Relaxed surfaces of GeMgCs2Se4 (P42/nnm)

Miller indices refer to the conventional cell with roughly a = 5.7 Å, c = 14.4 Å. A slab's termination, or an adsorbate's site, needn't be the most stable one. Unless it was free, the lattice is the bulk crystal's, which may come from another functional.

A (100) slab (16 Cs, 8 Ge, 8 Mg and 32 Se atoms), relaxed in r2SCAN+rVV10:
64
Lattice="11.2785 0 0 0 14.7583 0 0 0 27.6585" pbc="T T F"
Ge 0 0 8.114
Cs 4.386 3.508 8.997
Cs 10.033 3.867 8.975
Cs 1.246 10.892 8.975
Cs 6.893 11.251 8.997
Se 6.59 0.733 9.361
Se 1.392 1.431 9.402
Se 1.751 6.023 9.411
Se 9.527 8.735 9.411
Se 9.887 13.327 9.402
Se 4.689 14.026 9.361
Se 7.113 5.816 9.491
Se 4.166 8.943 9.491
Mg 0 7.379 10.587
Ge 3.134 7.391 10.796
Ge 8.144 7.367 10.796
Mg 2.942 0.118 11.073
Mg 8.337 14.641 11.073
Se 4.241 5.87 12.23
Se 9.783 6.039 12.198
Se 1.495 8.719 12.198
Se 7.038 8.888 12.23
Cs 7.117 3.609 12.307
Cs 1.434 3.728 12.268
Cs 9.845 11.03 12.268
Cs 4.161 11.149 12.307
Se 9.924 1.457 12.368
Se 1.355 13.301 12.368
Se 4.375 1.524 12.667
Se 6.904 13.235 12.667
Ge 0 0 13.684
Mg 5.639 7.379 13.728
Mg 0 7.379 13.931
Ge 5.639 0 13.974
Se 1.265 1.524 14.991
Se 10.014 13.235 14.991
Se 6.994 1.457 15.291
Se 4.285 13.301 15.291
Cs 9.801 3.609 15.352
Cs 4.206 3.728 15.391
Se 1.399 5.87 15.429
Se 9.88 8.888 15.429
Cs 7.073 11.03 15.391
Cs 1.478 11.149 15.352
Se 7.135 6.039 15.46
Se 4.144 8.719 15.46
Mg 2.698 0.118 16.586
Mg 8.581 14.641 16.586
Ge 2.505 7.391 16.863
Ge 8.773 7.367 16.863
Mg 5.639 7.379 17.072
Se 9.805 5.816 18.167
Se 3.888 6.023 18.248
Se 7.391 8.735 18.248
Se 1.474 8.943 18.167
Se 10.328 0.733 18.297
Se 4.248 1.431 18.257
Se 7.031 13.327 18.257
Se 0.95 14.026 18.297
Cs 1.253 3.508 18.662
Cs 6.885 3.867 18.683
Cs 4.393 10.892 18.683
Cs 10.025 11.251 18.662
Ge 5.639 0 19.544

A (100) slab (8 Cs, 4 Ge, 4 Mg and 16 Se atoms), relaxed in r2SCAN+rVV10:
32
Lattice="5.6392 0 0 0 14.7583 0 0 0 27.8399" pbc="T T F"
Cs 3.801 11.019 7.361
Se 0.945 9.111 7.964
Se 0.977 13.771 8.004
Mg 0.507 7.651 9.794
Ge 0.323 14.503 9.97
Cs 4.354 3.723 10.469
Cs 1.42 11.054 10.782
Se 4.213 13.353 10.916
Se 4.079 8.636 10.979
Se 1.419 1.456 11.056
Se 1.591 5.766 11.131
Ge 2.902 7.255 12.461
Mg 2.875 14.726 12.692
Se 1.55 8.782 13.712
Se 4.187 5.775 13.81
Cs 4.276 10.97 13.805
Cs 1.457 3.591 14.035
Se 1.368 13.154 14.03
Se 4.369 1.403 14.127
Mg 0.055 7.347 15.148
Ge 0.082 14.634 15.379
Se 4.411 13.145 16.709
Se 4.239 8.835 16.784
Se 1.26 1.257 16.861
Se 1.393 5.974 16.924
Cs 4.239 3.674 17.058
Cs 1.534 11.102 17.371
Ge 3.143 7.124 17.87
Mg 3.326 0.272 18.046
Se 3.797 6.392 19.835
Se 3.764 1.732 19.876
Cs 0.982 3.64 20.479

A (110) slab (12 Cs, 6 Ge, 6 Mg and 24 Se atoms), relaxed in r2SCAN+rVV10:
48
Lattice="7.9751 0 0 0 14.7583 0 0 0 28.3426" pbc="T T F"
Cs 0 11.074 7.669
Se 3.988 5.933 8.149
Se 0 1.434 8.179
Se 2.087 8.838 9.808
Se 5.888 8.838 9.808
Ge 3.988 7.313 9.949
Se 1.859 13.296 9.865
Se 6.116 13.296 9.865
Ge 0 0.093 10.014
Cs 1.994 3.7 9.987
Cs 5.981 3.7 9.987
Mg 0 7.72 10.612
Mg 3.988 14.396 10.571
Cs 3.988 10.871 11.938
Se 0 1.402 12.031
Se 3.988 6.028 11.993
Cs 0 11.255 12.056
Se 3.988 1.445 12.304
Se 0 5.903 12.32
Cs 2.011 3.691 14.171
Cs 5.964 3.691 14.171
Ge 0 7.392 14.171
Mg 3.988 7.401 14.171
Se 1.832 8.884 14.171
Se 6.143 8.884 14.171
Se 2.156 13.242 14.171
Se 5.82 13.242 14.171
Mg 0 14.742 14.171
Ge 3.988 14.729 14.171
Se 3.988 1.445 16.038
Se 0 5.903 16.023
Se 0 1.402 16.311
Se 3.988 6.028 16.349
Cs 0 11.255 16.287
Cs 3.988 10.871 16.405
Mg 0 7.72 17.731
Mg 3.988 14.396 17.771
Ge 0 0.093 18.329
Cs 1.994 3.7 18.356
Cs 5.981 3.7 18.356
Ge 3.988 7.313 18.394
Se 2.087 8.838 18.535
Se 5.888 8.838 18.535
Se 1.859 13.296 18.478
Se 6.116 13.296 18.478
Se 0 1.434 20.163
Se 3.988 5.933 20.194
Cs 0 11.074 20.674

A (201) slab (32 Cs, 16 Ge, 16 Mg and 64 Se atoms), relaxed in r2SCAN+rVV10 with the first 44 atoms held:
128
Lattice="11.2785 0 0 0 30.0504 0 0 0 27.4581" pbc="T T F"
Se 4.32 12.822 11.983
Se 9.959 12.822 11.983
Se 1.319 27.814 12.161
Se 6.958 27.814 12.161
Ge 2.82 6.719 12.344
Ge 8.459 6.719 12.344
Mg 0 21.744 12.344
Mg 5.639 21.744 12.344
Se 1.319 15.675 12.528
Se 6.958 15.675 12.528
Se 4.32 0.615 12.706
Se 9.959 0.615 12.706
Cs 1.41 2.83 13.037
Cs 7.049 2.83 13.037
Cs 4.229 17.856 13.037
Cs 9.869 17.856 13.037
Se 4.139 5.045 13.367
Se 9.778 5.045 13.367
Se 1.501 20.036 13.546
Se 7.14 20.036 13.546
Mg 2.82 13.967 13.729
Mg 8.459 13.967 13.729
Ge 0 28.992 13.729
Ge 5.639 28.992 13.729
Se 1.501 7.898 13.912
Se 7.14 7.898 13.912
Se 4.139 22.889 14.091
Se 9.778 22.889 14.091
Cs 4.229 10.078 14.421
Cs 9.869 10.078 14.421
Cs 1.41 25.104 14.421
Cs 7.049 25.104 14.421
Se 4.32 27.318 14.752
Se 9.959 27.318 14.752
Se 1.319 12.259 14.93
Se 6.958 12.259 14.93
Mg 0 6.19 15.114
Mg 5.639 6.19 15.114
Ge 2.82 21.215 15.114
Ge 8.459 21.215 15.114
Se 1.319 0.12 15.297
Se 6.958 0.12 15.297
Se 4.32 15.112 15.475
Se 9.959 15.112 15.475
Cs 0.962 25.614 7.714
Cs 3.852 11.111 8.005
Cs 9.46 11.177 8.002
Se 9.134 23.934 8.053
Se 6.624 9.131 8.153
Se 0.954 9.164 8.201
Se 4.032 23.757 8.161
Cs 6.613 26.784 8.481
Se 6.839 13.417 9.109
Se 3.177 27.997 9.074
Se 1.041 13.569 9.178
Se 10.386 28.635 9.166
Cs 4.457 3.886 9.443
Cs 1.553 18.136 9.404
Se 6.78 0.79 9.462
Cs 7.171 18.21 9.599
Cs 10.005 3.088 9.721
Mg 0.334 7.499 9.77
Mg 6.143 7.539 9.829
Se 4.426 16.186 9.837
Ge 3.189 22.54 9.811
Ge 8.632 22.643 9.793
Se 1.978 1.226 9.936
Se 9.929 16.357 9.886
Ge 1.27 29.057 10.049
Mg 4.462 -0.001 10.212
Se 9.766 20.743 10.342
Se 4.172 20.582 10.448
Se 7.324 5.441 10.69
Se 1.545 5.469 10.744
Mg 2.798 14.492 10.661
Ge 5.87 14.515 10.808
Se 1.343 23.457 10.845
Ge 11.004 14.588 10.855
Mg 8.453 29.575 10.875
Se 6.945 23.57 11.036
Se 4.072 8.307 11.171
Se 9.67 8.367 11.22
Cs 1.385 10.686 11.381
Cs 7.054 10.758 11.355
Cs 9.796 25.768 11.525
Cs 4.114 25.707 11.61
Cs 9.753 2.227 15.848
Cs 4.157 2.165 15.933
Cs 1.414 17.176 16.103
Cs 7.024 17.248 16.077
Se 4.031 19.567 16.238
Se 9.712 19.627 16.287
Se 1.306 4.364 16.422
Se 6.982 4.477 16.614
Ge 5.365 13.346 16.603
Mg 2.814 28.41 16.583
Ge 0.231 13.419 16.65
Se 7.184 22.465 16.715
Mg 8.437 13.441 16.797
Se 1.685 22.493 16.769
Se 9.812 7.352 17.01
Se 4.127 7.191 17.117
Mg 10.101 27.935 17.246
Ge 6.909 28.927 17.409
Se 7.617 26.708 17.523
Ge 8.829 5.394 17.648
Se 4.29 11.577 17.573
Se 10.066 11.748 17.621
Mg 0.504 20.395 17.629
Ge 2.993 5.291 17.665
Mg 5.973 20.435 17.688
Cs 4.366 24.846 17.737
Cs 1.532 9.724 17.859
Cs 10.096 24.048 18.015
Se 1.14 27.144 17.996
Cs 7.192 9.797 18.054
Se 6.68 14.364 18.28
Se 1.2 14.517 18.349
Se 4.746 29.35 18.292
Se 8.816 29.988 18.384
Cs 0.974 1.15 18.978
Se 9.671 4.177 19.297
Se 0.985 18.802 19.305
Se 6.594 18.77 19.257
Se 3.495 4 19.405
Cs 3.821 16.757 19.457
Cs 9.492 16.823 19.454
Cs 6.601 2.32 19.744

A (001) slab (4 Cs, 2 Ge, 2 Mg and 8 Se atoms), relaxed in r2SCAN+rVV10:
16
Lattice="5.6392 0 0 0 5.6392 0 0 0 31.1383" pbc="T T F"
Cs 1.338 4.301 8.411
Se 1.545 1.481 10.314
Se 4.158 4.095 10.314
Mg 5.608 0.032 11.78
Ge 2.854 2.786 11.796
Se 1.509 4.131 13.225
Se 4.148 1.491 13.305
Cs 1.399 1.42 15.569
Cs 4.219 4.24 15.569
Se 1.329 4.31 17.833
Se 4.328 1.311 17.914
Ge 0.034 5.605 19.342
Mg 2.788 2.851 19.358
Se 1.339 1.275 20.824
Se 4.364 4.3 20.824
Cs 4.157 1.482 22.728

A (112) slab (12 Cs, 6 Ge, 6 Mg and 24 Se atoms), relaxed in r2SCAN+rVV10 with the first 18 atoms held:
48
Lattice="7.9751 0 0 0 16.7752 0 0 0 26.9043" pbc="T T F"
Cs 1.994 16.23 11.698
Cs 5.981 16.23 11.698
Se 0 13.374 12.276
Se 3.988 13.252 12.501
Se 2.122 9.811 12.762
Se 5.853 9.811 12.762
Mg 0 2.7 13.452
Ge 3.988 2.7 13.452
Cs 0 6.894 13.452
Cs 3.988 6.894 13.452
Mg 0 11.088 13.452
Ge 3.988 11.088 13.452
Se 2.122 3.978 14.142
Se 5.853 3.978 14.142
Se 3.988 0.536 14.403
Se 0 0.414 14.629
Cs 1.994 14.334 15.206
Cs 5.981 14.334 15.206
Cs 6.093 1.704 8.189
Se 4.882 15.114 8.646
Se 7.266 14.983 8.714
Se 1.823 12.215 8.903
Se 6.069 11.552 9.18
Ge 0.134 4.463 9.576
Cs 0.179 8.935 9.726
Cs 4.016 8.868 9.722
Ge 7.809 12.926 9.94
Mg 4.076 12.973 9.942
Se 6.157 6.001 10.276
Se 1.953 5.996 10.431
Mg 4.065 4.689 10.537
Se 0.064 2.399 10.942
Se 3.972 2.279 11.123
Se 3.972 11.509 15.781
Se 0.064 11.389 15.963
Mg 4.065 9.1 16.367
Se 1.953 7.793 16.474
Se 6.157 7.788 16.628
Mg 4.076 0.816 16.963
Ge 7.809 0.862 16.965
Cs 0.179 4.853 17.179
Cs 4.016 4.92 17.183
Ge 0.134 9.326 17.329
Se 6.069 2.237 17.724
Se 1.823 1.573 18.001
Se 7.266 15.581 18.19
Se 4.882 15.449 18.258
Cs 6.093 12.085 18.715

A (111) slab (12 Cs, 6 Ge, 6 Mg and 24 Se atoms), relaxed in r2SCAN+rVV10:
48
Lattice="7.9751 0 0 3.9875 15.2875 0 0 0 28.8481" pbc="T T F"
Se 3.988 15.233 8.107
Se 5.851 11.952 8.865
Se 10.1 11.952 8.865
Se 3.988 4.343 9.297
Ge 3.988 13.386 9.433
Mg 7.975 12.88 9.775
Cs 7.975 9.088 9.964
Cs 3.988 9.212 10.008
Cs 2.01 1.583 10.414
Cs 5.966 1.583 10.414
Ge 3.988 5.07 11.44
Se 2.097 6.601 11.748
Se 5.878 6.601 11.748
Se 3.988 14.132 11.751
Se 7.975 14.113 11.971
Mg 7.975 5.278 12.138
Se 6.138 10.7 12.857
Se 9.812 10.7 12.857
Se 3.988 3.316 13.039
Mg 3.988 12.126 13.311
Ge 7.975 12.135 13.279
Se 7.975 3.127 13.355
Cs 1.994 0.442 14.424
Cs 5.981 0.442 14.424
Cs 3.988 8.085 14.424
Cs 7.975 8.085 14.424
Mg 3.988 4.045 15.537
Se 7.975 13.044 15.493
Ge 7.975 4.036 15.569
Se 3.988 12.854 15.81
Se 1.837 5.471 15.991
Se 6.138 5.471 15.991
Mg 7.975 10.893 16.71
Se 7.975 2.057 16.878
Se 3.988 2.038 17.097
Se 5.878 9.57 17.1
Se 10.072 9.57 17.1
Ge 3.988 11.1 17.409
Cs 5.966 14.588 18.435
Cs 9.985 14.588 18.435
Cs 3.988 6.959 18.841
Cs 7.975 7.083 18.884
Mg 7.975 3.291 19.073
Ge 3.988 2.785 19.415
Se 3.988 11.827 19.552
Se 2.124 4.218 19.983
Se 5.851 4.218 19.983
Se 3.988 0.938 20.741

A (201) slab (48 Cs, 24 Ge, 24 Mg and 96 Se atoms), relaxed in r2SCAN+rVV10 with the first 72 atoms held:
192
Lattice="11.2785 0 0 0 30.0504 0 0 0 32.9972" pbc="T T F"
Se 1.501 20.036 13.546
Se 7.14 20.036 13.546
Mg 2.82 13.967 13.729
Mg 8.459 13.967 13.729
Ge 0 28.992 13.729
Ge 5.639 28.992 13.729
Se 1.501 7.898 13.912
Se 7.14 7.898 13.912
Se 4.139 22.889 14.091
Se 9.778 22.889 14.091
Cs 4.229 10.078 14.421
Cs 9.869 10.078 14.421
Cs 1.41 25.104 14.421
Cs 7.049 25.104 14.421
Se 4.32 27.318 14.752
Se 9.959 27.318 14.752
Se 1.319 12.259 14.93
Se 6.958 12.259 14.93
Mg 0 6.19 15.114
Mg 5.639 6.19 15.114
Ge 2.82 21.215 15.114
Ge 8.459 21.215 15.114
Se 1.319 0.12 15.297
Se 6.958 0.12 15.297
Se 4.32 15.112 15.475
Se 9.959 15.112 15.475
Cs 4.229 2.301 15.806
Cs 9.869 2.301 15.806
Cs 1.41 17.326 15.806
Cs 7.049 17.326 15.806
Se 4.139 19.541 16.137
Se 9.778 19.541 16.137
Se 1.501 4.482 16.315
Se 7.14 4.482 16.315
Ge 0 13.438 16.499
Ge 5.639 13.438 16.499
Mg 2.82 28.463 16.499
Mg 8.459 28.463 16.499
Se 1.501 22.394 16.682
Se 7.14 22.394 16.682
Se 4.139 7.334 16.86
Se 9.778 7.334 16.86
Cs 1.41 9.549 17.191
Cs 7.049 9.549 17.191
Cs 4.229 24.574 17.191
Cs 9.869 24.574 17.191
Se 4.32 11.764 17.522
Se 9.959 11.764 17.522
Se 1.319 26.755 17.7
Se 6.958 26.755 17.7
Ge 2.82 5.661 17.883
Ge 8.459 5.661 17.883
Mg 0 20.686 17.883
Mg 5.639 20.686 17.883
Se 1.319 14.616 18.067
Se 6.958 14.616 18.067
Se 4.32 29.608 18.245
Se 9.959 29.608 18.245
Cs 1.41 1.772 18.576
Cs 7.049 1.772 18.576
Cs 4.229 16.797 18.576
Cs 9.869 16.797 18.576
Se 4.139 3.987 18.907
Se 9.778 3.987 18.907
Se 1.501 18.978 19.085
Se 7.14 18.978 19.085
Mg 2.82 12.909 19.268
Mg 8.459 12.909 19.268
Ge 0 27.934 19.268
Ge 5.639 27.934 19.268
Se 1.501 6.839 19.451
Se 7.14 6.839 19.451
Cs 0.946 25.588 7.749
Cs 3.843 11.109 7.971
Cs 9.437 11.18 7.986
Se 9.101 23.912 8.119
Se 0.949 9.203 8.213
Se 6.616 9.16 8.173
Se 4.013 23.723 8.2
Cs 6.596 26.861 8.436
Se 6.848 13.539 9.043
Se 3.154 27.998 9.048
Se 0.995 13.551 9.062
Se 10.389 28.65 9.109
Cs 7.225 18.218 9.244
Se 6.777 0.784 9.406
Cs 4.52 3.954 9.413
Cs 1.55 18.278 9.353
Cs 10.074 3.145 9.738
Mg 0.359 7.544 9.807
Se 4.449 16.335 9.761
Se 9.969 16.418 9.764
Se 2.016 1.269 9.857
Mg 6.194 7.587 9.892
Ge 3.202 22.518 9.873
Ge 8.612 22.636 9.874
Ge 1.261 29.12 9.987
Mg 4.474 30.044 10.189
Mg 2.781 14.591 10.445
Se 9.736 20.713 10.387
Se 4.213 20.562 10.488
Se 1.586 5.493 10.709
Se 7.424 5.496 10.658
Ge 10.963 14.591 10.726
Ge 5.893 14.654 10.741
Mg 8.444 29.57 10.833
Se 1.333 23.4 10.897
Se 6.932 23.552 11.129
Se 4.08 8.33 11.189
Se 9.705 8.396 11.276
Cs 6.991 10.815 11.338
Cs 1.368 10.752 11.38
Cs 9.836 25.843 11.474
Cs 4.091 25.729 11.585
Se 9.818 12.874 11.848
Se 4.274 13.016 11.795
Se 6.907 27.8 12.05
Se 1.415 27.949 12.127
Ge 2.866 6.689 12.344
Se 1.342 15.65 12.329
Ge 8.557 6.687 12.391
Mg 5.636 21.687 12.432
Mg 11.249 21.681 12.394
Se 7.065 15.779 12.461
Se 10.008 0.599 12.612
Se 4.262 0.494 12.693
Cs 7.039 2.779 12.813
Cs 9.908 17.837 12.935
Cs 1.498 2.856 12.991
Cs 4.257 17.802 12.974
Se 4.252 4.988 13.286
Se 9.856 4.95 13.359
Se 4.217 21.926 19.638
Se 9.891 21.888 19.711
Cs 9.896 9.074 20.023
Cs 7.137 24.019 20.006
Cs 4.269 9.038 20.062
Cs 1.399 24.096 20.184
Se 9.901 26.382 20.304
Se 4.369 26.277 20.386
Se 1.426 11.096 20.536
Mg 5.61 5.194 20.603
Mg 11.275 5.189 20.565
Ge 2.918 20.188 20.606
Se 6.981 11.226 20.668
Ge 8.506 20.186 20.653
Se 7.054 28.978 20.87
Se 1.268 29.126 20.947
Se 4.179 14.002 21.149
Se 9.913 13.86 21.202
Cs 9.73 1.146 21.412
Cs 4.197 1.033 21.523
Cs 7.008 16.123 21.617
Cs 1.352 16.061 21.659
Se 4.066 18.48 21.721
Se 9.719 18.546 21.808
Se 1.293 3.324 21.868
Se 6.972 3.475 22.1
Mg 2.805 27.356 22.165
Ge 0.254 12.222 22.257
Ge 5.324 12.285 22.272
Se 1.785 21.38 22.339
Se 7.225 21.383 22.289
Se 9.852 6.313 22.509
Se 4.097 6.163 22.61
Mg 8.42 12.284 22.553
Mg 10.113 26.882 22.808
Ge 6.9 27.806 23.01
Ge 2.972 4.239 23.123
Ge 8.841 4.358 23.124
Mg 0.555 19.289 23.105
Se 7.655 25.607 23.14
Se 4.33 10.458 23.233
Se 10.089 10.541 23.236
Mg 5.998 19.332 23.19
Cs 4.435 23.731 23.259
Cs 7.19 8.597 23.644
Cs 10.159 22.922 23.584
Se 1.137 26.091 23.591
Cs 1.585 8.657 23.753
Se 6.634 13.325 23.935
Se 4.75 28.276 23.888
Se 8.793 28.928 23.949
Se 1.209 13.337 23.954
Cs 0.956 0.014 24.561
Se 9.653 3.153 24.797
Se 0.977 17.715 24.824
Se 6.588 17.673 24.784
Se 3.462 2.964 24.878
Cs 3.798 15.695 25.011
Cs 9.483 15.766 25.026
Cs 6.585 1.288 25.249
